Relaxed point defects in AgPd6Na (P63/mmc)

Each is one defect in a periodic cell, named by the atoms that it adds and removes. Nearby atoms may have rearranged, and its site needn't be the most stable one. Unless it was free, the lattice is the bulk crystal's, which may come from another functional.

One interstitial C atom (Ag2CNa2Pd12), relaxed in r2SCAN with the lattice free:
17
Lattice="2.8416 4.8567 -0.0005 2.8416 -4.8567 0.0005 0 0.0011 -9.3101" pbc="T T T"
Pd 2.842 0.803 -9.27
Na 2.842 -2.4 -7.027
Pd 1.426 0.027 -7.02
Pd 4.258 0.027 -7.02
Pd 2.842 2.456 -7.044
Ag 2.842 4.098 -4.764
Pd 2.842 -0.733 -4.723
Pd 1.415 1.662 -4.728
Pd 4.268 1.662 -4.728
Pd 2.842 -2.407 -2.463
Pd 1.421 0.059 -2.43
Pd 4.263 0.059 -2.43
Na 2.842 2.466 -2.385
C 2.842 -0.798 -1.244
Ag 2.842 -4.045 -0.083
Pd 1.401 -1.612 -0.041
Pd 4.282 -1.612 -0.041
